Relaxed structures from a DFT study of interstitial H in amorphous Ga2O3

They can include metastable forms and reference structures, such as a clean host or a free molecule. Learned potentials proposed many of the starting structures, and made any amorphous part.

A periodic cell (72 Ga, 1 H and 108 O atoms, charge +1), relaxed in r2SCAN:
181
Lattice="12.8193 0 0 0 12.8193 0 0 0 12.8193" pbc="T T T"
O 3.794 7.951 0.089
Ga 8.222 9.305 0.165
H 0.14 12.552 0.153
Ga 11.525 3.945 0.327
O 2.696 12.604 0.291
O 10.654 2.338 0.371
O 8.159 3.835 0.523
O 5.824 12.757 0.518
Ga 6.481 1.661 0.591
O 1.673 9.795 0.617
O 8.376 11.073 0.742
Ga 1.746 1.275 0.807
Ga 1.891 4.694 0.892
Ga 4.751 6.49 0.91
O 0.418 7.437 0.88
Ga 3.186 10.965 1.022
O 10.532 12.397 1.138
Ga 11.431 6.911 1.191
O 6.566 5.517 1.368
O 8.632 8.126 1.43
O 0.147 0.49 1.47
O 2.099 2.906 1.562
O 11.026 5.173 1.65
Ga 11.202 1.265 1.794
O 3.56 5.473 1.864
Ga 0.338 9.068 1.914
Ga 7.374 7.03 2.047
O 5.656 7.786 2.048
O 4.851 10.669 2.023
O 6.609 2.251 2.316
Ga 7.341 3.959 2.252
Ga 9.074 12.083 2.274
O 11.459 8.249 2.443
Ga 5.597 12.343 2.426
O 12.069 2.877 2.564
O 1.053 5.044 2.625
O 12.422 10.589 2.688
O 4.385 0.931 2.806
O 2.433 11.299 2.819
O 9.745 0.931 3.043
Ga 0.596 12.158 2.968
Ga 1.109 3.062 3.138
O 1.662 8.357 3.067
Ga 5.386 9.281 3.077
O 7.321 12.193 3.092
O 8.864 3.971 3.332
O 1.685 0.952 3.45
Ga 10.797 4.018 3.358
Ga 5.139 2.479 3.571
O 5.806 4.298 3.618
Ga 4.111 5.082 3.612
Ga 1.517 6.561 3.569
Ga 10.812 9.488 3.638
O 9.467 10.786 3.561
O 7.766 6.594 3.801
Ga 2.424 9.719 4.047
Ga 3.211 12.807 4.039
O 6.957 9.423 4.05
O 3.444 3.404 4.154
O 12.369 0.108 4.393
O 4.149 9.091 4.418
Ga 7.826 11.014 4.512
O 10.538 5.429 4.646
O 3.073 6.285 4.581
O 4.821 11.979 4.563
Ga 8.648 5.21 4.68
Ga 9.64 1.328 4.833
Ga 8.012 8.101 4.846
O 9.833 8.212 4.771
O 10.863 2.743 4.952
O 0.969 3.019 4.995
O 1.513 10.841 5.072
O 0.508 6.788 5.157
Ga 0.821 1.133 5.346
O 5.716 1.966 5.283
O 11.554 9.95 5.338
Ga 11.641 11.762 5.576
Ga 5.775 0.182 5.737
O 2.526 0.532 5.804
Ga 2.617 3.449 5.824
Ga 11.707 6.231 5.818
O 8.348 2.068 5.913
O 10.008 12.571 5.875
O 7.367 12.099 5.953
O 7.567 4.86 6.085
Ga 6.601 3.237 6.318
Ga 4.268 8.784 6.253
O 8.522 9.858 6.269
Ga 2.007 6.785 6.378
O 7.184 7.575 6.436
O 2.422 8.645 6.367
Ga 10.318 9.078 6.455
Ga 11.622 3.123 6.56
O 12.359 4.773 6.794
Ga 1.497 10.515 6.839
O 2.353 4.981 6.917
O 12.791 1.742 7.017
O 5.185 4.426 6.981
Ga 6.236 6.006 7.009
O 0.041 11.879 6.968
O 10.865 7.345 7.089
O 5.48 9.869 7.119
O 4.654 7.209 7.202
Ga 8.844 11.706 7.235
O 3.226 2.534 7.309
O 5.047 0.172 7.478
Ga 7.203 9.169 7.464
Ga 3.154 0.587 7.569
Ga 8.843 2.067 7.694
O 2.911 11.335 7.739
O 10.347 10.471 7.867
O 10.362 3.087 7.966
O 7.2 2.779 8.069
O 0.992 6.863 8.104
Ga 5.615 11.415 8.216
Ga 3.635 4.112 8.311
Ga 0.653 5.036 8.332
O 9.099 0.368 8.393
O 0.534 9.848 8.385
Ga 11.984 11.093 8.393
O 7.442 10.973 8.475
Ga 0.258 1.204 8.768
O 6.646 5.751 8.849
Ga 10.882 6.733 8.859
Ga 4.163 7.413 8.994
O 2.014 0.756 9.116
O 7.618 8.584 9.165
O 2.862 8.689 9.183
O 1.743 3.971 9.336
O 11.812 5.193 9.333
Ga 0.879 8.27 9.311
Ga 6.638 3.935 9.356
O 3.605 5.738 9.422
Ga 3.067 10.499 9.38
O 11.866 12.671 9.368
O 4.877 3.382 9.64
O 9.314 6.523 9.747
O 11.716 8.15 9.719
Ga 10.944 3.551 9.774
O 4.809 10.986 9.794
Ga 10.191 0.467 9.885
O 12.482 2.516 9.951
Ga 7.194 7.03 10.073
O 5.343 7.844 10.312
Ga 7.621 10.076 10.298
O 9.767 2.157 10.39
O 1.941 11.228 10.637
O 7.65 3.858 10.849
Ga 2.358 0.176 11.015
O 4.215 0.642 10.951
Ga 1.163 3.215 10.983
O 6.995 11.768 10.978
O 1.144 8.585 11.14
Ga 4.44 2.464 11.188
Ga 3.558 5.249 11.181
Ga 10.82 8.592 11.249
O 9.801 12.11 11.227
O 9.169 9.449 11.324
Ga 9.44 5.919 11.478
O 3.005 3.542 11.641
O 10.379 4.335 11.576
Ga 5.22 11.978 11.604
O 1.404 1.533 11.786
O 7.68 6.404 11.772
Ga 4.937 8.907 11.803
Ga 0.804 10.334 11.847
O 6.726 9.284 11.917
Ga 9.077 2.775 12.067
O 5.11 5.619 12.087
O 12.779 12.063 12.109
O 11.752 9.821 12.246
O 4.197 10.558 12.236
Ga 8.206 12.317 12.214
Ga 6.769 4.694 12.323
O 2.236 5.93 12.297
O 10.62 7.097 12.342
O 5.627 2.947 12.479
O 0.404 4.086 12.52
Ga 11.045 11.524 12.468
O 8.103 1.244 12.623
Ga 1.912 7.734 12.6

A periodic cell (72 Ga, 1 H and 108 O atoms, charge +1), relaxed in HSE06:
181
Lattice="12.8193 0 0 0 12.8193 0 0 0 12.8193" pbc="T T T"
O 3.792 7.941 0.082
Ga 8.215 9.321 0.16
H 0.149 12.55 0.157
Ga 11.516 3.961 0.314
O 2.693 12.607 0.304
O 10.645 2.36 0.377
O 8.143 3.831 0.518
O 5.822 12.768 0.518
Ga 6.488 1.667 0.587
O 1.675 9.799 0.622
O 8.377 11.086 0.73
Ga 1.738 1.275 0.81
Ga 1.888 4.691 0.899
Ga 4.75 6.486 0.914
O 0.413 7.454 0.876
Ga 3.183 10.971 1.028
O 10.524 12.409 1.12
Ga 11.43 6.924 1.183
O 6.571 5.53 1.365
O 8.605 8.137 1.418
O 0.14 0.5 1.478
O 2.078 2.904 1.57
O 11.039 5.186 1.642
Ga 11.195 1.273 1.784
O 3.563 5.466 1.863
Ga 0.343 9.071 1.922
O 4.845 10.675 2.035
Ga 7.361 7.043 2.054
O 5.643 7.789 2.057
Ga 7.332 3.966 2.246
O 6.61 2.257 2.309
Ga 9.08 12.081 2.266
O 11.452 8.265 2.429
Ga 5.601 12.348 2.418
O 12.053 2.885 2.573
O 1.059 5.049 2.628
O 12.43 10.593 2.686
O 4.399 0.933 2.819
O 2.433 11.292 2.831
O 9.759 0.92 3.045
Ga 0.598 12.16 2.968
Ga 1.079 3.075 3.133
O 1.652 8.352 3.08
Ga 5.377 9.284 3.086
O 7.323 12.192 3.078
O 8.86 3.995 3.319
Ga 10.783 4.026 3.357
O 1.691 0.935 3.45
O 9.457 10.78 3.548
Ga 5.155 2.478 3.58
O 5.807 4.299 3.601
Ga 4.11 5.073 3.606
Ga 1.524 6.558 3.582
Ga 10.8 9.485 3.636
O 7.768 6.611 3.802
Ga 2.424 9.717 4.046
Ga 3.22 12.807 4.037
O 6.95 9.428 4.055
O 3.471 3.402 4.175
O 12.383 0.101 4.403
O 4.144 9.091 4.427
Ga 7.82 11.019 4.496
O 3.077 6.274 4.577
O 4.826 11.987 4.566
Ga 8.64 5.221 4.673
O 10.532 5.426 4.654
Ga 9.654 1.322 4.833
O 9.823 8.219 4.771
Ga 8.005 8.112 4.854
O 10.862 2.746 4.955
O 0.988 3.01 4.985
O 1.508 10.811 5.086
O 0.508 6.77 5.165
Ga 0.836 1.128 5.339
O 5.738 1.964 5.288
O 11.538 9.952 5.327
Ga 11.647 11.757 5.574
Ga 5.781 0.18 5.74
O 2.531 0.524 5.805
Ga 2.623 3.453 5.825
Ga 11.707 6.217 5.825
O 8.362 2.064 5.908
O 7.372 12.091 5.944
O 10.014 12.564 5.869
O 7.559 4.862 6.073
Ga 6.604 3.241 6.324
Ga 4.269 8.772 6.26
O 8.52 9.848 6.279
Ga 1.995 6.779 6.389
O 7.182 7.575 6.438
O 2.432 8.622 6.388
Ga 10.316 9.076 6.449
Ga 11.627 3.111 6.56
O 12.363 4.76 6.797
O 2.36 4.982 6.918
Ga 1.5 10.511 6.851
O 12.802 1.738 7.01
O 5.195 4.424 6.996
Ga 6.242 6.004 7.021
O 0.039 11.867 6.966
O 10.871 7.344 7.084
O 5.478 9.864 7.12
O 4.672 7.212 7.221
Ga 8.844 11.699 7.227
O 3.221 2.536 7.31
O 5.044 0.158 7.474
Ga 7.198 9.167 7.466
Ga 3.155 0.586 7.567
Ga 8.848 2.061 7.682
O 2.906 11.329 7.751
O 10.352 10.47 7.855
O 10.372 3.067 7.965
O 7.216 2.786 8.064
O 0.99 6.857 8.117
Ga 5.61 11.406 8.218
Ga 3.638 4.11 8.314
Ga 0.647 5.034 8.341
O 9.102 0.366 8.383
O 0.532 9.85 8.393
Ga 11.983 11.094 8.387
O 7.438 10.973 8.474
Ga 0.262 1.202 8.762
O 6.66 5.744 8.853
Ga 10.885 6.739 8.856
Ga 4.155 7.407 9.002
O 2.014 0.749 9.112
O 7.591 8.586 9.17
O 2.861 8.688 9.193
O 1.74 3.981 9.343
O 11.799 5.188 9.319
Ga 0.878 8.273 9.315
Ga 6.639 3.929 9.353
O 3.614 5.73 9.433
Ga 3.066 10.497 9.387
O 11.864 12.674 9.355
O 4.883 3.371 9.635
O 9.323 6.55 9.746
O 11.72 8.144 9.725
Ga 10.95 3.544 9.769
O 4.805 10.986 9.796
Ga 10.191 0.472 9.871
O 12.492 2.518 9.94
Ga 7.172 7.034 10.077
O 5.33 7.838 10.321
Ga 7.612 10.074 10.298
O 9.784 2.158 10.395
O 1.949 11.227 10.649
O 7.643 3.846 10.848
Ga 2.36 0.176 11.018
O 4.212 0.64 10.964
Ga 1.165 3.213 10.986
O 6.993 11.761 10.985
O 1.152 8.583 11.143
Ga 4.444 2.461 11.184
Ga 3.556 5.244 11.19
Ga 10.811 8.601 11.241
O 9.809 12.123 11.218
O 9.162 9.46 11.319
Ga 9.441 5.932 11.466
O 3.009 3.536 11.633
O 10.373 4.345 11.569
Ga 5.221 11.98 11.612
O 1.412 1.533 11.788
O 7.678 6.389 11.755
Ga 4.935 8.907 11.809
O 6.724 9.277 11.912
Ga 0.81 10.33 11.852
Ga 9.069 2.781 12.059
O 5.106 5.609 12.096
O 12.793 12.064 12.121
O 11.751 9.843 12.207
O 4.207 10.56 12.248
Ga 8.216 12.323 12.2
Ga 6.766 4.691 12.318
O 2.236 5.923 12.308
O 10.61 7.112 12.341
O 5.627 2.941 12.471
O 0.401 4.081 12.519
Ga 11.054 11.541 12.454
O 8.098 1.246 12.605
Ga 1.909 7.728 12.6

A periodic cell (72 Ga and 108 O atoms), relaxed in r2SCAN:
180
Lattice="12.8193 0 0 0 12.8193 0 0 0 12.8193" pbc="T T T"
O 3.801 7.957 0.083
Ga 8.235 9.343 0.185
Ga 11.498 3.976 0.33
O 2.647 12.616 0.282
O 10.621 2.377 0.373
O 8.114 3.827 0.531
O 5.774 12.806 0.526
Ga 6.484 1.684 0.571
O 1.697 9.775 0.595
Ga 1.559 1.216 0.739
O 8.285 11.099 0.792
Ga 1.88 4.67 0.872
Ga 4.744 6.5 0.912
O 0.404 7.44 0.879
Ga 3.171 10.989 1.006
O 10.453 12.459 1.088
Ga 11.416 6.934 1.199
O 6.554 5.543 1.374
O 8.627 8.145 1.442
O 0.036 0.488 1.513
O 2.005 2.857 1.52
O 10.993 5.201 1.654
Ga 11.149 1.292 1.802
O 3.562 5.45 1.845
Ga 0.295 9.108 1.852
Ga 7.36 7.058 2.055
O 5.641 7.806 2.059
O 4.831 10.695 2.051
O 6.575 2.264 2.309
Ga 7.302 3.975 2.261
Ga 9.048 12.086 2.281
Ga 5.591 12.367 2.397
O 11.453 8.254 2.464
O 12.025 2.909 2.569
O 1.049 5.047 2.607
O 12.394 10.6 2.706
O 2.399 11.304 2.798
O 4.375 0.911 2.866
O 1.613 8.38 3.05
Ga 0.554 12.185 2.963
O 9.708 0.939 3.059
Ga 1.076 3.05 3.117
Ga 5.374 9.304 3.089
O 7.291 12.218 3.123
O 8.834 3.998 3.333
Ga 10.768 4.049 3.365
O 1.66 0.942 3.481
Ga 1.475 6.583 3.544
Ga 5.114 2.48 3.579
O 5.783 4.309 3.623
Ga 4.08 5.087 3.604
Ga 10.822 9.519 3.64
O 9.451 10.804 3.577
O 7.751 6.625 3.813
Ga 2.402 9.731 4.014
O 6.943 9.44 4.07
Ga 3.179 12.777 4.07
O 3.426 3.409 4.154
O 12.333 0.129 4.408
O 4.123 9.085 4.411
Ga 7.806 11.035 4.534
O 3.035 6.298 4.556
O 4.762 11.948 4.646
Ga 8.62 5.231 4.685
O 10.509 5.453 4.663
Ga 9.617 1.347 4.846
O 9.84 8.234 4.783
Ga 8.018 8.129 4.86
O 10.829 2.771 4.956
O 0.946 3.04 4.978
O 0.479 6.805 5.149
O 1.555 10.874 5.074
Ga 0.803 1.148 5.346
O 5.699 1.978 5.292
O 11.555 9.978 5.344
Ga 11.627 11.787 5.598
Ga 5.74 0.193 5.746
O 2.505 0.562 5.83
Ga 2.586 3.461 5.822
Ga 11.678 6.269 5.833
O 8.328 2.09 5.929
O 9.993 12.598 5.896
O 7.343 12.118 5.976
O 7.543 4.872 6.088
Ga 6.577 3.249 6.328
Ga 4.256 8.816 6.252
O 8.517 9.877 6.27
Ga 1.984 6.803 6.36
O 2.412 8.656 6.373
O 7.207 7.583 6.457
Ga 10.318 9.114 6.463
Ga 11.597 3.155 6.558
O 12.335 4.803 6.799
Ga 1.506 10.539 6.841
O 2.333 5.006 6.907
O 12.773 1.784 7.004
O 5.167 4.443 6.991
Ga 6.228 6.022 7.016
O 0.057 11.895 6.96
O 10.866 7.393 7.118
O 5.49 9.884 7.12
O 4.661 7.232 7.191
O 3.198 2.557 7.315
Ga 8.842 11.739 7.254
O 5.046 0.209 7.507
Ga 7.21 9.181 7.478
Ga 3.136 0.597 7.589
Ga 8.821 2.099 7.712
O 2.948 11.333 7.724
O 10.355 10.512 7.86
O 10.333 3.136 7.963
O 7.173 2.803 8.079
O 0.965 6.897 8.101
Ga 5.658 11.449 8.202
Ga 3.609 4.128 8.315
Ga 0.623 5.074 8.338
O 9.054 0.403 8.416
O 0.532 9.878 8.386
Ga 11.993 11.135 8.404
O 7.469 10.988 8.48
Ga 0.245 1.258 8.759
O 6.618 5.767 8.861
Ga 10.869 6.819 8.906
Ga 4.174 7.413 8.988
O 1.975 0.742 9.111
O 7.621 8.604 9.181
O 2.874 8.686 9.164
O 1.724 4.007 9.328
O 11.793 5.256 9.345
Ga 0.883 8.306 9.309
Ga 3.175 10.483 9.345
O 11.812 12.761 9.26
Ga 6.594 3.947 9.368
O 3.596 5.751 9.422
O 4.837 3.386 9.653
O 9.284 6.516 9.731
Ga 10.916 3.608 9.771
O 11.687 8.241 9.773
O 4.91 10.963 9.791
Ga 10.176 0.501 9.894
O 12.459 2.58 9.927
Ga 7.188 7.047 10.082
O 5.34 7.855 10.314
Ga 7.623 10.093 10.322
O 9.753 2.2 10.384
O 2.136 11.152 10.648
O 7.621 3.862 10.849
O 4.176 0.631 10.949
Ga 2.271 0.12 11.047
Ga 1.139 3.251 10.973
O 7.053 11.784 11.026
O 1.124 8.582 11.137
Ga 4.387 2.447 11.202
Ga 3.55 5.268 11.185
O 9.918 12.145 11.261
Ga 10.876 8.717 11.36
O 9.182 9.495 11.35
Ga 9.444 5.982 11.481
O 10.351 4.377 11.582
Ga 5.248 12.011 11.604
O 1.38 1.568 11.737
O 2.978 3.572 11.652
O 7.675 6.411 11.779
Ga 4.954 8.924 11.814
Ga 0.84 10.354 11.8
O 0.089 12.02 11.757
O 6.75 9.255 11.919
Ga 9.051 2.799 12.058
O 5.106 5.633 12.084
Ga 8.335 12.316 12.228
Ga 6.753 4.703 12.32
O 2.23 5.95 12.304
O 10.62 7.146 12.348
O 4.265 10.581 12.273
O 5.598 2.955 12.466
O 0.369 4.123 12.501
O 11.768 9.848 12.497
Ga 11.316 11.709 12.501
O 8.094 1.249 12.595
Ga 1.907 7.758 12.613

A periodic cell (72 Ga, 1 H and 108 O atoms, charge -1), relaxed in r2SCAN:
181
Lattice="12.8193 0 0 0 12.8193 0 0 0 12.8193" pbc="T T T"
O 11.82 9.802 0.036
O 3.818 7.972 0.083
Ga 8.308 9.331 0.17
Ga 11.503 4.013 0.322
O 2.653 12.635 0.283
O 10.63 2.403 0.371
O 8.112 3.836 0.549
O 1.66 9.831 0.505
O 5.798 12.817 0.524
Ga 6.504 1.701 0.583
Ga 1.571 1.22 0.8
Ga 1.896 4.677 0.849
O 8.299 11.085 0.808
Ga 4.759 6.511 0.904
O 0.42 7.433 0.879
Ga 3.142 10.977 0.996
O 10.468 12.448 1.081
Ga 11.396 7.002 1.173
O 6.562 5.571 1.372
O 8.658 8.122 1.43
O 0.048 0.51 1.584
O 2.003 2.87 1.553
O 10.989 5.249 1.63
Ga 0.2 9.191 1.72
Ga 11.146 1.288 1.778
O 3.583 5.434 1.819
O 4.856 10.699 2.025
Ga 7.368 7.083 2.072
O 5.649 7.82 2.065
O 6.582 2.266 2.325
Ga 7.286 3.992 2.27
Ga 9.087 12.066 2.293
Ga 5.619 12.359 2.385
O 11.464 8.262 2.5
O 12.009 2.954 2.551
O 1.054 5.085 2.577
O 12.405 10.612 2.789
O 2.415 11.251 2.788
O 4.401 0.872 2.904
O 1.579 8.427 2.994
Ga 0.548 12.18 3.046
O 9.737 0.935 3.066
Ga 1.022 3.177 3.101
Ga 5.387 9.325 3.095
O 7.315 12.223 3.125
O 8.825 4.024 3.329
Ga 10.746 4.081 3.342
O 1.697 0.854 3.513
Ga 1.46 6.648 3.496
Ga 5.125 2.463 3.593
O 5.8 4.319 3.62
Ga 4.087 5.089 3.585
O 9.474 10.809 3.61
Ga 10.898 9.565 3.694
O 7.773 6.666 3.829
Ga 2.375 9.705 4.03
O 3.471 3.405 4.147
O 6.962 9.453 4.08
Ga 3.199 12.695 4.11
O 4.131 9.086 4.4
O 12.353 0.106 4.529
O 3.025 6.303 4.505
Ga 7.824 11.05 4.546
O 10.51 5.469 4.647
Ga 8.624 5.258 4.685
O 4.79 11.909 4.696
O 9.892 8.268 4.817
Ga 9.656 1.339 4.855
O 10.841 2.786 4.942
O 0.988 3.046 4.942
Ga 8.069 8.168 4.885
O 0.486 6.807 5.12
O 1.649 10.931 5.114
Ga 0.859 1.163 5.328
O 5.719 1.972 5.306
O 11.601 10.024 5.413
Ga 5.761 0.186 5.771
Ga 2.637 3.431 5.809
Ga 11.689 6.281 5.809
Ga 11.669 11.822 5.814
O 2.554 0.593 5.856
O 8.346 2.091 5.92
O 7.373 12.124 5.995
O 10.013 12.634 5.964
O 7.564 4.881 6.092
Ga 4.261 8.812 6.241
Ga 6.605 3.252 6.327
Ga 2.004 6.78 6.325
O 2.427 8.627 6.312
O 8.531 9.875 6.295
Ga 11.612 3.146 6.547
O 7.225 7.59 6.463
Ga 10.367 9.139 6.513
O 12.355 4.798 6.755
O 2.376 4.98 6.867
Ga 1.479 10.561 6.878
O 0.02 1.817 6.988
O 5.196 4.448 6.988
Ga 6.242 6.033 7.014
O 10.866 7.368 7.108
O 5.486 9.868 7.147
O 4.677 7.234 7.195
O 0.077 11.894 7.181
O 3.252 2.563 7.321
Ga 8.865 11.728 7.297
O 5.066 0.201 7.53
Ga 7.221 9.183 7.496
Ga 3.164 0.608 7.613
Ga 8.834 2.068 7.704
O 2.925 11.357 7.786
O 10.386 10.537 7.88
O 10.358 3.085 7.952
O 7.199 2.808 8.078
O 1.038 6.83 8.065
Ga 5.62 11.423 8.233
Ga 3.626 4.147 8.304
Ga 0.643 5.03 8.306
O 0.528 9.715 8.254
O 9.024 0.396 8.468
O 7.445 10.978 8.505
Ga 0.264 1.228 8.73
Ga 12.021 11.007 8.726
O 6.629 5.771 8.858
Ga 10.855 6.723 8.868
Ga 4.191 7.445 8.993
O 2.031 0.817 9.146
O 7.684 8.602 9.19
O 2.894 8.715 9.175
O 11.822 0.018 9.308
O 1.764 4.012 9.33
O 11.804 5.177 9.29
Ga 0.856 8.224 9.277
Ga 6.622 3.957 9.363
O 3.627 5.769 9.418
Ga 3.084 10.515 9.419
O 4.861 3.411 9.659
O 9.269 6.434 9.693
Ga 10.935 3.58 9.767
O 11.774 7.985 9.782
O 4.835 11.016 9.828
Ga 10.189 0.523 9.917
O 12.497 2.582 9.91
Ga 7.235 7.038 10.069
O 5.38 7.878 10.307
Ga 7.688 10.098 10.334
O 9.757 2.229 10.397
O 11.968 10.465 10.528
O 1.939 11.276 10.656
O 7.606 3.846 10.867
O 4.242 0.665 10.973
Ga 1.144 3.219 10.965
O 7.08 11.786 11.04
Ga 2.391 0.208 11.053
O 1.176 8.528 11.106
Ga 4.444 2.488 11.212
Ga 3.558 5.259 11.171
Ga 11.047 8.901 11.262
O 9.931 12.204 11.315
O 9.251 9.528 11.351
Ga 9.521 6.075 11.481
O 10.362 4.421 11.594
Ga 5.288 12 11.622
O 2.978 3.546 11.651
Ga 0.696 10.279 11.676
O 1.306 1.509 11.77
O 7.719 6.426 11.776
Ga 4.986 8.934 11.814
O 6.787 9.272 11.928
Ga 9.055 2.832 12.064
O 5.119 5.64 12.07
H -0.001 12.143 12.211
Ga 6.785 4.742 12.324
O 2.257 5.95 12.297
O 10.662 7.275 12.305
O 4.244 10.588 12.253
Ga 8.35 12.328 12.265
O 5.598 2.985 12.516
O 0.388 4.108 12.499
Ga 11.343 11.644 12.48
O 8.103 1.27 12.601
Ga 1.916 7.763 12.616

A periodic cell (72 Ga, 1 H and 108 O atoms, charge -1), relaxed in HSE06:
181
Lattice="12.8193 0 0 0 12.8193 0 0 0 12.8193" pbc="T T T"
O 11.822 9.816 0.017
O 3.817 7.963 0.074
Ga 8.301 9.346 0.162
Ga 11.496 4.03 0.313
O 2.643 12.634 0.297
O 10.623 2.425 0.38
O 5.804 0.013 0.512
O 8.091 3.825 0.545
O 1.659 9.826 0.502
Ga 6.516 1.716 0.573
Ga 1.565 1.22 0.812
Ga 1.9 4.674 0.848
O 8.309 11.099 0.794
Ga 4.756 6.508 0.905
O 0.414 7.448 0.869
Ga 3.137 10.975 0.999
O 10.467 12.461 1.075
Ga 11.394 7.018 1.159
O 6.567 5.582 1.37
O 8.631 8.133 1.415
O 0.043 0.53 1.607
O 1.979 2.871 1.569
O 10.996 5.266 1.621
Ga 0.208 9.191 1.724
Ga 11.139 1.298 1.775
O 3.588 5.423 1.815
O 4.864 10.705 2.033
Ga 7.357 7.094 2.075
O 5.639 7.823 2.068
O 6.576 2.27 2.316
Ga 7.272 3.997 2.266
Ga 9.092 12.071 2.287
Ga 5.632 12.364 2.356
O 11.452 8.281 2.479
O 11.986 2.975 2.56
O 1.056 5.1 2.571
O 12.412 10.611 2.785
O 2.424 11.215 2.789
O 4.427 0.85 2.935
O 1.566 8.415 3.008
O 9.745 0.933 3.069
Ga 0.981 3.22 3.093
Ga 5.385 9.329 3.1
Ga 0.55 12.173 3.051
O 7.318 12.223 3.109
O 8.816 4.049 3.319
Ga 10.725 4.096 3.341
O 1.719 0.797 3.523
Ga 1.469 6.644 3.513
Ga 5.14 2.451 3.606
O 5.802 4.314 3.607
Ga 4.089 5.073 3.577
O 9.467 10.81 3.598
Ga 10.891 9.568 3.686
O 7.776 6.683 3.828
Ga 2.382 9.691 4.029
O 6.96 9.46 4.081
Ga 3.212 12.662 4.127
O 3.501 3.398 4.168
O 4.133 9.072 4.403
O 12.364 0.101 4.537
O 3.031 6.284 4.498
Ga 7.819 11.058 4.53
Ga 8.613 5.271 4.681
O 10.5 5.47 4.657
O 4.784 11.891 4.739
O 9.884 8.28 4.813
Ga 9.664 1.34 4.857
O 10.839 2.791 4.946
O 1.011 3.029 4.921
Ga 8.064 8.181 4.891
O 0.487 6.783 5.128
O 1.668 10.91 5.122
Ga 0.878 1.152 5.317
O 5.74 1.966 5.316
O 11.589 10.031 5.4
Ga 5.762 0.18 5.783
Ga 2.644 3.429 5.811
Ga 11.69 6.264 5.819
Ga 11.667 11.821 5.813
O 2.558 0.587 5.871
O 8.358 2.092 5.921
O 7.38 12.121 5.985
O 10.015 12.634 5.96
O 7.554 4.883 6.081
Ga 4.266 8.797 6.244
Ga 6.608 3.254 6.336
Ga 1.996 6.77 6.336
O 2.44 8.598 6.319
O 8.53 9.867 6.303
Ga 11.617 3.133 6.548
O 7.224 7.591 6.462
Ga 10.366 9.14 6.501
O 12.359 4.783 6.761
O 2.383 4.978 6.866
Ga 1.483 10.573 6.885
O 0.032 1.814 6.981
O 5.206 4.446 7.005
Ga 6.248 6.031 7.025
O 10.871 7.369 7.102
O 4.696 7.235 7.213
O 5.482 9.861 7.152
O 0.071 11.884 7.177
O 3.248 2.567 7.326
Ga 8.863 11.724 7.29
O 5.064 0.191 7.54
Ga 7.217 9.183 7.495
Ga 3.167 0.611 7.62
Ga 8.839 2.063 7.698
O 2.921 11.356 7.802
O 10.39 10.539 7.864
O 10.368 3.066 7.953
O 7.214 2.815 8.078
O 1.036 6.823 8.075
Ga 5.612 11.412 8.238
Ga 3.631 4.148 8.305
Ga 0.636 5.03 8.318
O 0.535 9.718 8.253
O 9.03 0.394 8.462
O 7.439 10.979 8.503
Ga 0.267 1.229 8.724
Ga 12.02 11.007 8.718
O 6.642 5.765 8.862
Ga 10.855 6.733 8.865
Ga 4.187 7.442 9.001
O 2.028 0.812 9.148
O 7.66 8.606 9.192
O 2.895 8.713 9.183
O 11.821 0.023 9.291
O 1.761 4.024 9.34
O 11.788 5.177 9.279
Ga 0.854 8.228 9.274
Ga 6.622 3.953 9.362
O 3.636 5.763 9.426
Ga 3.078 10.512 9.427
O 4.864 3.403 9.657
O 9.273 6.458 9.69
Ga 10.941 3.575 9.762
O 11.774 7.988 9.782
O 4.827 11.013 9.832
Ga 10.194 0.526 9.909
O 12.507 2.586 9.902
Ga 7.223 7.042 10.069
O 5.372 7.872 10.316
Ga 7.68 10.099 10.331
O 9.774 2.229 10.403
O 11.972 10.467 10.516
O 1.944 11.273 10.672
O 7.604 3.841 10.866
O 4.231 0.663 10.985
Ga 1.145 3.219 10.97
O 7.074 11.783 11.04
Ga 2.384 0.206 11.062
O 1.176 8.527 11.102
Ga 4.441 2.485 11.207
Ga 3.557 5.257 11.176
Ga 11.04 8.913 11.253
O 9.245 9.541 11.345
O 9.934 12.215 11.31
Ga 9.52 6.085 11.469
O 2.98 3.545 11.649
O 10.357 4.432 11.59
Ga 5.284 12.001 11.621
Ga 0.69 10.272 11.675
O 1.312 1.512 11.781
O 7.718 6.415 11.761
Ga 4.985 8.934 11.818
O 6.785 9.274 11.921
Ga 9.053 2.838 12.059
O 5.115 5.631 12.078
H 12.816 12.158 12.204
Ga 8.351 12.335 12.249
Ga 6.783 4.742 12.318
O 2.258 5.947 12.304
O 10.652 7.287 12.297
O 4.253 10.589 12.265
O 5.598 2.979 12.502
O 0.386 4.106 12.501
Ga 11.338 11.652 12.478
O 8.105 1.273 12.587
Ga 1.912 7.763 12.61
